Relaxed surfaces of InCdSbTe (Pmn21)

Miller indices refer to the conventional cell with roughly a = 4.6 Å, b = 9.3 Å, c = 6.6 Å. A slab's termination, or an adsorbate's site, needn't be the most stable one. Unless it was free, the lattice is the bulk crystal's, which may come from another functional.

A (010) slab (4 Cd, 4 In, 4 Sb and 4 Te atoms), relaxed in r2SCAN:
16
Lattice="4.626 0 0 0 6.5675 0 0 0 30.641" pbc="T T F"
Te 0 1.508 7.028
Cd 2.313 2.918 7.77
In 0 0.118 9.519
Sb 2.313 5.063 9.513
Sb 0 1.753 11.836
In 2.313 3.382 11.785
Cd 0 0.043 14.047
Te 2.313 4.928 14.198
Te 0 1.644 16.443
Cd 2.313 3.326 16.594
Sb 2.313 5.037 18.805
In 0 0.098 18.856
Sb 0 1.779 21.128
In 2.313 3.402 21.122
Cd 0 6.202 22.871
Te 2.313 4.792 23.613

A (100) slab (6 Cd, 6 In, 6 Sb and 6 Te atoms), relaxed in r2SCAN:
24
Lattice="6.5675 0 0 0 9.2871 0 0 0 25.9451" pbc="T T F"
Sb 1.854 1.154 6.855
Te 1.549 5.819 7.022
Cd 0.392 3.327 7.776
In 0.376 8.269 7.78
In 3.174 1.086 9.365
Cd 3.143 5.853 9.358
Te 4.763 3.488 9.544
Sb 4.835 8.088 9.592
Sb 1.607 1.204 11.744
Te 1.493 5.799 11.754
Cd 6.446 3.413 11.891
In 6.498 8.222 11.892
In 3.214 1.065 14.053
Cd 3.162 5.874 14.055
Te 4.776 3.488 14.191
Sb 4.891 8.083 14.201
Sb 1.551 1.199 16.353
Te 1.479 5.799 16.401
Cd 6.426 3.434 16.587
In 6.458 8.201 16.58
In 3.66 1.018 18.165
Cd 3.676 5.96 18.169
Te 4.832 3.468 18.923
Sb 5.137 8.133 19.09

A (122) slab (10 Cd, 10 In, 10 Sb and 10 Te atoms), relaxed in r2SCAN with the first 8 atoms held:
40
Lattice="11.346 0 0 -3.8015 10.7206 0 0 0 23.7751" pbc="T T F"
In 3.802 0.242 11.849
Cd -0.012 2.965 11.829
Te 8.473 3.046 11.836
Te 4.686 5.719 11.832
Sb 0.983 0.35 11.939
Cd 7.547 5.766 11.899
Sb 0.968 8.318 11.897
In 3.788 8.45 11.946
Sb 8.359 2.802 6.942
Sb 0.847 0.118 7.021
Te 4.569 5.607 6.979
Te 0.812 8.34 7.059
Cd 7.248 5.217 7.726
In -0.342 2.564 7.763
Cd 3.518 8.04 7.812
In 3.505 0.067 7.878
In 7.628 1.638 9.415
Cd 3.793 4.38 9.389
Te 0.908 4.407 9.512
Cd -0.021 7.145 9.523
Te 8.461 7.057 9.511
Sb 4.767 9.705 9.62
In 7.594 9.803 9.572
Sb 4.797 1.756 9.665
Te 0.988 4.424 14.083
Sb 8.609 7.047 14.148
Cd 7.556 1.646 14.217
Te 4.697 1.73 14.151
In 7.56 9.663 14.223
Sb 4.737 9.732 14.278
Cd 3.877 4.515 14.353
In 0.099 7.165 14.366
Cd -0.292 2.671 15.831
In 7.217 5.458 15.939
Cd -0.16 10.549 15.965
In 3.539 7.929 16.07
Te 0.885 0.265 16.593
Te 8.399 2.983 16.614
Sb 4.622 5.477 16.901
Sb 0.86 8.143 16.889
